Relaxed structures: Pnma TiSi(110) on P21/m Zn3Mo2O9(001)

3 cells of TiSi(110) on 2 of Zn3Mo2O9(001), with [1-10] along [010]; the film is strained by +3.2% and −4.7% in the plane and +0.4% along its normal. The learned potential PET-MAD placed the film on the substrate, for up to three pairs of terminations. DFT then relaxed up to 6 Å on each side of the interface, with the rest of the substrate held and the rest of the film rigid, and the same atoms of each slab alone.

The interface (24 Mo, 108 O, 48 Si, 48 Ti and 36 Zn atoms), relaxed in r2SCAN+rVV10:
264
Lattice="7.0909 0 0 0 15.4428 0 0 0 48" pbc="T T F"
O 5.316 3.381 6.976
O 5.316 11.102 6.976
Zn 3.543 3.959 7.133
Zn 7.089 3.959 7.134
O 1.771 4.559 7.052
Zn 3.543 11.681 7.133
Zn 7.089 11.681 7.134
O 1.771 12.281 7.052
O 5.312 0.161 8.103
O 5.312 7.882 8.103
Zn 5.316 2.074 8.407
O 0.332 2.291 8.406
O 3.212 2.291 8.408
Zn 5.316 9.796 8.407
O 0.332 10.012 8.406
O 3.212 10.012 8.408
O 3.875 5.458 8.618
O 6.758 5.463 8.613
O 3.875 13.179 8.618
O 6.758 13.184 8.613
Zn 1.77 5.648 8.655
Zn 1.77 13.369 8.655
O 1.772 7.57 8.81
O 1.772 15.291 8.81
Mo 5.315 6.405 9.046
Mo 5.315 14.127 9.046
Mo 1.772 1.564 9.148
Mo 1.772 9.286 9.148
O 5.317 2.199 10.373
O 5.317 9.92 10.373
O 1.774 5.049 10.535
O 1.774 12.77 10.535
O 5.317 6.798 10.756
O 5.317 14.52 10.756
O 1.771 1.802 10.882
O 1.771 9.523 10.882
Mo 5.318 2.426 12.108
Mo 5.318 10.147 12.108
Mo 1.773 5.428 12.245
Mo 1.773 13.149 12.245
O 5.318 4.16 12.402
O 5.318 11.881 12.402
Zn 5.318 6.088 12.576
Zn 5.318 13.809 12.576
O 0.34 6.386 12.685
O 3.205 6.386 12.685
O 0.34 14.108 12.685
O 3.205 14.108 12.685
Zn 1.773 1.994 12.811
Zn 1.773 9.715 12.811
O 3.886 1.674 12.85
O 6.75 1.674 12.85
O 3.886 9.396 12.85
O 6.75 9.396 12.85
O 1.773 3.917 13.153
O 1.773 11.638 13.153
Zn 0 0.067 14.332
Zn 3.545 0.067 14.332
O 5.318 7.024 14.286
Zn 0 7.788 14.332
Zn 3.545 7.788 14.332
O 5.318 14.746 14.286
O 1.773 0.83 14.378
O 1.773 8.552 14.378
O 5.318 3.938 15.51
O 5.318 11.659 15.51
O 0.341 6.18 15.813
O 3.205 6.18 15.813
O 0.341 13.901 15.813
O 3.205 13.901 15.813
Zn 5.318 5.861 15.853
Zn 5.318 13.582 15.853
O 3.886 1.468 15.978
O 6.751 1.468 15.978
O 3.886 9.19 15.978
O 6.751 9.19 15.978
Zn 1.773 1.767 16.088
Zn 1.773 9.488 16.088
O 1.773 3.695 16.262
O 1.773 11.416 16.262
Mo 5.318 2.427 16.419
Mo 5.318 10.148 16.419
Mo 1.773 5.428 16.555
Mo 1.773 13.15 16.555
O 5.318 5.999 17.789
O 5.318 13.72 17.789
O 1.773 1.165 17.945
O 1.773 8.886 17.945
O 5.318 2.796 18.137
O 5.318 10.517 18.137
O 1.773 5.683 18.293
O 1.773 13.404 18.293
Mo 5.318 6.253 19.527
Mo 5.318 13.975 19.527
Mo 1.773 1.534 19.663
Mo 1.773 9.255 19.663
O 5.318 0.266 19.82
O 5.318 7.987 19.82
Zn 5.318 2.194 19.994
Zn 5.318 9.915 19.994
O 0.34 2.492 20.104
O 3.205 2.492 20.104
O 0.34 10.214 20.104
O 3.205 10.214 20.104
Zn 1.773 5.821 20.229
Zn 1.773 13.543 20.229
O 3.886 5.502 20.269
O 6.75 5.502 20.269
O 3.886 13.223 20.269
O 6.75 13.223 20.269
O 1.773 0.023 20.572
O 1.773 7.744 20.572
O 5.318 3.13 21.704
O 5.318 10.852 21.704
Zn 0 3.894 21.75
Zn 3.545 3.894 21.75
O 1.773 4.658 21.796
Zn 0 11.615 21.75
Zn 3.545 11.615 21.75
O 1.773 12.379 21.796
O 5.318 0.044 22.928
O 5.318 7.765 22.928
O 0.43 2.171 23.057
Zn 5.381 1.968 23.262
Zn 5.322 9.685 23.294
O 0.338 10.044 23.261
O 6.738 13.018 23.304
O 3.277 2.233 23.406
O 6.753 5.337 23.373
O 3.879 5.398 23.436
Zn 1.768 5.667 23.421
O 3.217 10.024 23.397
O 3.857 13.015 23.441
Zn 1.751 13.316 23.545
O 1.738 7.546 23.654
Mo 5.324 13.961 23.8
O 1.817 15.223 23.846
Mo 5.348 6.296 23.88
Mo 1.762 1.534 24.047
Mo 1.735 9.257 24.026
O 1.763 4.289 24.805
O 5.68 2.489 25.096
O 5.447 9.713 25.287
O 1.503 12.606 25.411
O 5.523 6.894 25.536
O 5.457 14.271 25.52
O 1.526 1.84 25.768
O 1.641 9.348 25.785
O 4.343 4.631 26.209
Mo 2.325 4.542 26.424
Mo 4.645 2.782 26.488
O 3.807 1.127 26.65
O 2.653 6.368 26.686
O 3.508 11.367 26.715
Mo 4.828 10.139 26.856
Mo 1.989 12.472 27.074
Zn 4.657 6.449 27.221
Zn 4.801 14.983 27.159
Zn 1.772 8.023 27.259
O 0.675 4.658 27.369
O 6.21 11.508 27.38
O 3.79 8.684 27.541
O 3.135 13.867 27.614
O 6.871 1.214 27.659
Zn 2.066 1.292 27.746
O 2.947 3.299 27.804
O 0.415 13.664 27.793
O 1.448 11.172 28.407
Si 6.145 12.817 28.44
Si 6.09 2.431 28.537
Si 6.885 7.63 28.615
Ti 6.806 4.928 28.897
Ti 6.84 10.241 28.929
Ti 6.935 15.252 28.941
Ti 4.102 8.675 29.439
Ti 3.928 13.846 29.385
Ti 3.871 3.482 29.479
Si 4.58 6.054 29.723
Si 4.596 0.903 29.795
Si 4.595 11.215 29.803
Si 1.595 8.602 30.055
Si 1.505 3.479 30.163
Si 1.581 13.789 30.282
Ti 2.125 11.273 30.351
Ti 2.182 0.936 30.601
Ti 2.175 6.1 30.627
Ti 6.591 2.271 31.112
Ti 6.609 7.386 31.124
Ti 6.577 12.57 31.102
Si 0.169 4.882 31.488
Si 0.203 10.046 31.466
Si 0.164 15.201 31.515
Si 4.207 7.445 31.745
Si 4.155 12.612 31.728
Si 4.191 2.304 31.765
Ti 4.849 4.833 32.144
Ti 4.865 9.98 32.152
Ti 4.845 15.118 32.163
Ti 2.165 3.549 32.678
Ti 2.183 8.657 32.663
Ti 2.163 13.842 32.744
Si 2.801 11.17 33.035
Si 2.817 0.884 33.074
Si 2.831 6.036 33.085
Si 6.849 3.466 33.366
Si 6.863 8.624 33.355
Si 6.841 13.758 33.367
Ti 0.41 11.268 33.748
Ti 0.416 0.966 33.768
Ti 0.424 6.115 33.756
Ti 4.82 2.25 34.263
Ti 4.82 7.397 34.263
Ti 4.82 12.545 34.263
Si 5.487 4.906 34.671
Si 5.487 10.053 34.671
Si 5.487 15.201 34.671
Si 2.438 2.339 34.95
Si 2.438 7.487 34.95
Si 2.438 12.634 34.95
Ti 3.112 4.833 35.358
Ti 3.112 9.981 35.358
Ti 3.112 15.128 35.358
Ti 0.419 3.536 35.83
Ti 0.419 8.684 35.83
Ti 0.419 13.831 35.83
Si 1.086 0.877 36.231
Si 1.086 6.024 36.231
Si 1.086 11.172 36.231
Si 5.128 3.437 36.519
Si 5.128 8.584 36.519
Si 5.128 13.732 36.519
Ti 5.794 0.951 36.954
Ti 5.794 6.098 36.954
Ti 5.794 11.246 36.954
Ti 3.112 2.243 37.445
Ti 3.112 7.391 37.445
Ti 3.112 12.538 37.445
Si 3.776 4.858 37.814
Si 3.776 10.006 37.814
Si 3.776 15.153 37.814
Si 0.709 2.315 38.088
Si 0.709 7.462 38.088
Si 0.709 12.61 38.088
Ti 1.383 4.816 38.463
Ti 1.383 9.964 38.463
Ti 1.383 15.111 38.463
Ti 5.831 3.562 38.959
Ti 5.831 8.709 38.959
Ti 5.831 13.857 38.959
Si 6.485 0.946 39.561
Si 6.485 6.093 39.561
Si 6.485 11.241 39.561
Ti 4.01 0.998 39.94
Si 3.514 3.544 39.912
Ti 4.01 6.146 39.94
Si 3.514 8.692 39.912
Ti 4.01 11.293 39.94
Si 3.514 13.839 39.912
Ti 1.448 2.272 40.46
Ti 1.448 7.42 40.46
Ti 1.448 12.567 40.46
Si 1.873 4.847 41.018
Si 1.873 9.995 41.018
Si 1.873 15.142 41.018

The strained slab of Pnma TiSi(110) alone (48 Si and 48 Ti atoms), relaxed in r2SCAN+rVV10:
96
Lattice="7.0909 0 0 0 15.4428 0 0 0 25.6" pbc="T T F"
Si 6.103 2.464 6.564
Si 6.104 7.612 6.564
Si 6.103 12.76 6.564
Ti 6.565 5.046 7.123
Ti 6.565 10.194 7.123
Ti 6.565 15.341 7.123
Ti 3.998 3.768 7.641
Ti 3.998 8.915 7.642
Ti 3.998 14.062 7.642
Si 4.48 1.152 7.678
Si 4.48 6.3 7.679
Si 4.479 11.448 7.678
Si 1.528 3.697 8.034
Si 1.528 8.844 8.034
Si 1.528 13.992 8.034
Ti 2.171 1.166 8.629
Ti 2.172 6.313 8.629
Ti 2.171 11.461 8.629
Ti 6.624 2.405 9.108
Ti 6.624 7.552 9.109
Ti 6.624 12.7 9.108
Si 0.204 5.06 9.498
Si 0.204 10.207 9.498
Si 0.204 15.355 9.498
Si 4.226 2.466 9.775
Si 4.226 7.613 9.775
Si 4.225 12.761 9.775
Ti 4.882 5.005 10.139
Ti 4.882 10.153 10.139
Ti 4.882 15.3 10.139
Ti 2.208 3.711 10.643
Ti 2.208 8.858 10.642
Ti 2.208 14.006 10.643
Si 2.861 1.061 11.084
Si 2.861 6.208 11.084
Si 2.861 11.356 11.084
Si 6.888 3.643 11.354
Si 6.888 8.791 11.354
Si 6.888 13.938 11.354
Ti 0.458 1.153 11.749
Ti 0.458 6.301 11.749
Ti 0.458 11.449 11.749
Ti 4.864 2.438 12.257
Ti 4.864 7.586 12.257
Ti 4.864 12.733 12.257
Si 5.53 5.094 12.664
Si 5.53 10.242 12.664
Si 5.53 15.39 12.664
Si 2.482 2.528 12.944
Si 2.482 7.676 12.944
Si 2.482 12.823 12.944
Ti 3.156 5.022 13.352
Ti 3.156 10.169 13.352
Ti 3.156 15.317 13.352
Ti 0.463 3.725 13.824
Ti 0.463 8.872 13.824
Ti 0.463 14.02 13.824
Si 1.129 1.065 14.225
Si 1.129 6.213 14.225
Si 1.129 11.361 14.225
Si 5.171 3.625 14.513
Si 5.171 8.773 14.513
Si 5.171 13.92 14.513
Ti 5.837 1.139 14.948
Ti 5.837 6.287 14.948
Ti 5.837 11.434 14.948
Ti 3.155 2.432 15.438
Ti 3.155 7.579 15.438
Ti 3.155 12.727 15.438
Si 3.82 5.047 15.808
Si 3.82 10.194 15.808
Si 3.82 15.342 15.808
Si 0.752 2.503 16.082
Si 0.752 7.651 16.082
Si 0.752 12.798 16.082
Ti 1.427 5.005 16.457
Ti 1.427 10.152 16.457
Ti 1.427 15.3 16.457
Ti 5.875 3.75 16.953
Ti 5.875 8.898 16.953
Ti 5.875 14.045 16.953
Si 6.528 1.134 17.555
Si 6.528 6.282 17.555
Si 6.528 11.43 17.555
Ti 4.053 1.187 17.934
Si 3.557 3.733 17.906
Ti 4.053 6.334 17.934
Si 3.557 8.88 17.906
Ti 4.053 11.482 17.934
Si 3.557 14.028 17.906
Ti 1.491 2.461 18.454
Ti 1.491 7.608 18.454
Ti 1.491 12.756 18.454
Si 1.916 5.036 19.012
Si 1.916 10.183 19.012
Si 1.916 15.331 19.012

The interface (24 Mo, 108 O, 48 Si, 48 Ti and 36 Zn atoms), relaxed in r2SCAN+rVV10:
264
Lattice="7.0909 0 0 0 15.4428 0 0 0 48" pbc="T T F"
O 5.316 3.381 7.193
O 5.316 11.102 7.193
Zn 3.543 3.959 7.35
O 1.771 4.559 7.269
Zn 3.543 11.681 7.35
O 1.771 12.281 7.269
Zn 7.089 3.959 7.351
Zn 7.089 11.681 7.351
O 5.312 0.161 8.319
O 5.312 7.882 8.319
Zn 5.316 2.074 8.623
O 0.332 2.291 8.623
O 3.212 2.291 8.624
Zn 5.316 9.796 8.623
O 0.332 10.012 8.623
O 3.212 10.012 8.624
O 3.875 5.458 8.835
O 6.758 5.463 8.83
O 3.875 13.179 8.835
O 6.758 13.184 8.83
Zn 1.77 5.648 8.872
Zn 1.77 13.369 8.872
O 1.772 7.57 9.027
O 1.772 15.291 9.027
Mo 5.315 6.405 9.262
Mo 5.315 14.127 9.262
Mo 1.772 1.564 9.365
Mo 1.772 9.286 9.365
O 5.317 2.199 10.59
O 5.317 9.92 10.59
O 1.774 5.049 10.752
O 1.774 12.77 10.752
O 5.317 6.798 10.973
O 5.317 14.52 10.973
O 1.771 1.802 11.099
O 1.771 9.523 11.099
Mo 5.318 2.426 12.325
Mo 5.318 10.147 12.325
Mo 1.773 5.428 12.461
Mo 1.773 13.149 12.461
O 5.318 4.16 12.618
O 5.318 11.881 12.618
Zn 5.318 6.088 12.792
Zn 5.318 13.809 12.792
O 0.34 6.386 12.902
O 3.205 6.386 12.902
O 0.34 14.108 12.902
O 3.205 14.108 12.902
Zn 1.773 1.994 13.027
Zn 1.773 9.715 13.027
O 3.886 1.674 13.067
O 6.75 1.674 13.067
O 3.886 9.396 13.067
O 6.75 9.396 13.067
O 1.773 3.917 13.37
O 1.773 11.638 13.37
Zn 0 0.067 14.548
Zn 3.545 0.067 14.548
O 5.318 7.024 14.502
Zn 0 7.788 14.548
Zn 3.545 7.788 14.548
O 5.318 14.746 14.502
O 1.773 0.83 14.595
O 1.773 8.552 14.595
O 5.318 3.938 15.727
O 5.318 11.659 15.727
O 0.341 6.18 16.03
O 3.205 6.18 16.03
O 0.341 13.901 16.03
O 3.205 13.901 16.03
Zn 5.318 5.861 16.07
Zn 5.318 13.582 16.07
O 3.886 1.468 16.195
O 6.751 1.468 16.195
O 3.886 9.19 16.195
O 6.751 9.19 16.195
Zn 1.773 1.767 16.305
Zn 1.773 9.488 16.305
O 1.773 3.695 16.478
O 1.773 11.416 16.478
Mo 5.318 2.427 16.635
Mo 5.318 10.148 16.635
Mo 1.773 5.428 16.772
Mo 1.773 13.15 16.772
O 5.318 5.999 18.006
O 5.318 13.72 18.006
O 1.773 1.165 18.162
O 1.773 8.886 18.162
O 5.318 2.796 18.353
O 5.318 10.517 18.353
O 1.773 5.683 18.51
O 1.773 13.404 18.51
Mo 5.318 6.253 19.743
Mo 5.318 13.975 19.743
Mo 1.773 1.534 19.88
Mo 1.773 9.255 19.88
O 5.318 0.266 20.037
O 5.318 7.987 20.037
Zn 5.318 2.194 20.211
Zn 5.318 9.915 20.211
O 0.34 2.492 20.32
O 3.205 2.492 20.32
O 0.34 10.214 20.32
O 3.205 10.214 20.32
Zn 1.773 5.821 20.446
Zn 1.773 13.543 20.446
O 3.886 5.502 20.486
O 6.75 5.502 20.486
O 3.886 13.223 20.486
O 6.75 13.223 20.486
O 1.773 0.023 20.789
O 1.773 7.744 20.789
O 5.318 3.13 21.921
O 5.318 10.852 21.921
Zn 0 3.894 21.967
Zn 3.545 3.894 21.967
O 1.773 4.658 22.013
Zn 0 11.615 21.967
Zn 3.545 11.615 21.967
O 1.773 12.379 22.013
O 5.318 0.044 23.145
O 5.318 7.765 23.145
O 0.441 9.93 23.337
O 3.051 2.265 23.376
O 6.726 5.324 23.448
O 3.916 13.04 23.417
Zn 5.275 1.95 23.453
Zn 5.381 9.69 23.481
O 0.306 2.266 23.634
O 3.881 5.301 23.607
O 3.292 9.983 23.561
O 6.794 13.057 23.622
Zn 1.768 13.432 23.616
Zn 1.776 5.683 23.665
Mo 5.334 6.231 24.029
Mo 5.303 13.946 24.008
O 1.859 15.324 24.031
O 1.828 7.525 24.157
Mo 1.811 9.296 24.277
Mo 1.767 1.595 24.365
O 1.573 4.504 25.186
O 1.976 12.366 25.25
O 4.969 2.322 25.341
O 5.621 10.382 25.309
O 5.036 14.122 25.733
O 5.495 6.417 25.773
O 7.078 0.703 25.991
O 1.676 9.722 25.97
O 2.266 2.116 26.116
Mo 5.925 1.763 26.709
O 2.423 14.799 26.721
Mo 2.078 4.042 26.812
O 3.87 8.661 26.76
Mo 1.848 13.167 26.789
O 3.73 4.539 26.915
Mo 5.285 9.686 26.891
O 6.917 3.299 27.044
O 6.666 8.512 27.171
O 7.088 13.201 27.28
Zn 4.568 13.155 27.355
Zn 5.331 5.754 27.595
O 4.694 0.875 27.793
O 1.157 5.371 27.813
Zn 2.188 8.931 27.832
O 4.752 11.2 27.844
Zn 2.654 0.96 27.87
O 1.993 3.088 28.538
O 1.765 12.228 28.712
Ti 0.051 3.596 28.966
Ti 6.967 8.571 29.037
Ti 7.014 13.611 29.081
Si 0.677 0.655 29.35
Si 0.74 6.154 29.267
Si 0.788 10.919 29.307
Si 4.694 3.576 29.623
Si 4.561 8.474 29.623
Si 4.589 13.759 29.672
Ti 5.219 1.042 29.789
Ti 5.325 11.142 29.772
Ti 5.386 6.07 30.192
Ti 2.529 2.38 30.36
Ti 2.544 7.461 30.575
Ti 2.534 12.547 30.602
Si 3.195 4.969 30.781
Si 3.118 15.225 30.766
Si 3.25 10.064 30.874
Si 0.165 2.251 31.168
Si 0.204 7.459 31.317
Si 0.152 12.516 31.29
Ti 0.843 4.848 31.615
Ti 0.852 9.968 31.712
Ti 0.785 15.041 31.697
Ti 5.278 3.54 32.146
Ti 5.256 8.657 32.17
Ti 5.236 13.805 32.171
Si 5.854 0.876 32.491
Si 5.851 11.141 32.519
Si 5.934 6.019 32.604
Si 2.859 3.487 32.753
Si 2.869 8.633 32.826
Si 2.856 13.793 32.817
Ti 3.48 0.967 33.19
Ti 3.513 6.1 33.202
Ti 3.486 11.266 33.246
Ti 0.835 2.243 33.679
Ti 0.833 12.526 33.738
Ti 0.858 7.388 33.754
Si 1.49 4.883 34.112
Si 1.482 10.037 34.143
Si 1.479 15.193 34.129
Si 5.526 2.308 34.409
Si 5.531 7.468 34.442
Si 5.525 12.6 34.427
Ti 6.169 4.82 34.826
Ti 6.169 9.967 34.826
Ti 6.169 15.115 34.826
Ti 3.487 3.516 35.319
Ti 3.487 8.664 35.319
Ti 3.487 13.811 35.319
Si 4.161 0.863 35.729
Si 4.161 6.011 35.729
Si 4.161 11.159 35.729
Si 1.096 3.438 35.989
Si 1.096 8.586 35.989
Si 1.096 13.733 35.989
Ti 1.753 0.951 36.368
Ti 1.753 6.098 36.368
Ti 1.753 11.246 36.368
Ti 6.188 2.242 36.927
Ti 6.188 7.389 36.927
Ti 6.188 12.537 36.927
Si 6.837 4.853 37.309
Si 6.837 10 37.309
Si 6.837 15.148 37.309
Si 3.809 2.339 37.549
Si 3.809 7.487 37.549
Si 3.809 12.634 37.549
Ti 4.466 4.812 38.003
Ti 4.466 9.96 38.003
Ti 4.466 15.107 38.003
Ti 1.794 3.533 38.438
Ti 1.794 8.681 38.438
Ti 1.794 13.828 38.438
Si 2.424 0.916 38.811
Si 2.424 6.063 38.811
Si 2.424 11.211 38.811
Si 6.577 3.478 39.419
Si 6.577 8.625 39.419
Si 6.577 13.773 39.419
Ti 0.035 0.95 39.487
Ti 0.035 6.098 39.487
Ti 0.035 11.245 39.487
Ti 4.434 2.229 39.976
Ti 4.434 7.376 39.976
Ti 4.434 12.524 39.976
Si 5.115 4.89 40.611
Si 5.115 10.038 40.611
Si 5.115 15.186 40.611
Si 1.987 2.141 40.815
Si 1.987 7.289 40.815
Si 1.987 12.437 40.815
Ti 2.643 4.713 40.851
Ti 2.643 9.861 40.851
Ti 2.643 15.008 40.851

The strained slab of Pnma TiSi(110) alone (48 Si and 48 Ti atoms), relaxed in r2SCAN+rVV10:
96
Lattice="7.0909 0 0 0 15.4428 0 0 0 25.6" pbc="T T F"
Si 0.706 1.243 7.035
Ti 0.053 3.8 6.987
Si 0.706 6.39 7.035
Ti 0.052 8.948 6.987
Si 0.705 11.538 7.035
Ti 0.052 14.096 6.987
Si 4.671 3.61 7.242
Si 4.67 8.758 7.242
Si 4.67 13.905 7.242
Ti 5.343 1.148 7.856
Ti 5.342 6.296 7.856
Ti 5.342 11.443 7.856
Ti 2.645 2.411 8.353
Si 3.197 5.033 8.417
Ti 2.645 7.559 8.353
Si 3.197 10.181 8.418
Ti 2.645 12.706 8.353
Si 3.197 15.328 8.418
Si 0.253 2.449 9.039
Si 0.253 7.596 9.04
Si 0.253 12.744 9.04
Ti 0.873 4.974 9.383
Ti 0.873 10.122 9.383
Ti 0.873 15.27 9.383
Ti 5.317 3.708 9.861
Ti 5.317 8.856 9.861
Ti 5.317 14.004 9.861
Si 5.95 1.048 10.309
Si 5.95 6.196 10.309
Si 5.95 11.343 10.309
Si 2.928 3.678 10.541
Si 2.928 8.826 10.541
Si 2.928 13.973 10.541
Ti 3.557 1.139 10.927
Ti 3.557 6.287 10.927
Ti 3.557 11.434 10.927
Ti 0.907 2.424 11.476
Ti 0.907 7.572 11.476
Ti 0.907 12.719 11.476
Si 1.545 5.074 11.851
Si 1.544 10.222 11.851
Si 1.544 15.369 11.851
Si 5.584 2.506 12.155
Si 5.584 7.653 12.155
Si 5.584 12.801 12.155
Ti 6.236 5.005 12.559
Ti 6.236 10.153 12.559
Ti 6.236 15.301 12.559
Ti 3.554 3.702 13.053
Ti 3.554 8.849 13.053
Ti 3.554 13.997 13.053
Si 4.228 1.049 13.462
Si 4.228 6.197 13.462
Si 4.228 11.344 13.462
Si 1.163 3.624 13.722
Si 1.163 8.772 13.722
Si 1.163 13.919 13.722
Ti 1.82 1.137 14.101
Ti 1.82 6.284 14.101
Ti 1.82 11.432 14.101
Ti 6.254 2.428 14.66
Ti 6.254 7.575 14.66
Ti 6.254 12.723 14.66
Si 6.904 5.039 15.042
Si 6.904 10.186 15.042
Si 6.904 15.334 15.042
Si 3.876 2.525 15.282
Si 3.876 7.672 15.282
Si 3.876 12.82 15.282
Ti 4.533 4.998 15.736
Ti 4.533 10.146 15.736
Ti 4.533 15.293 15.736
Ti 1.86 3.719 16.172
Ti 1.86 8.867 16.172
Ti 1.86 14.014 16.172
Si 2.491 1.101 16.544
Si 2.491 6.249 16.544
Si 2.491 11.397 16.544
Ti 0.102 1.136 17.221
Si 6.644 3.663 17.152
Ti 0.102 6.283 17.221
Si 6.644 8.811 17.152
Ti 0.102 11.431 17.221
Si 6.644 13.959 17.152
Ti 4.501 2.415 17.709
Ti 4.501 7.562 17.709
Ti 4.501 12.71 17.709
Si 5.182 5.076 18.344
Si 5.182 10.224 18.344
Si 5.182 15.371 18.344
Si 2.054 2.327 18.548
Si 2.054 7.475 18.548
Si 2.054 12.622 18.548
Ti 2.71 4.899 18.584
Ti 2.71 10.047 18.584
Ti 2.71 15.194 18.584
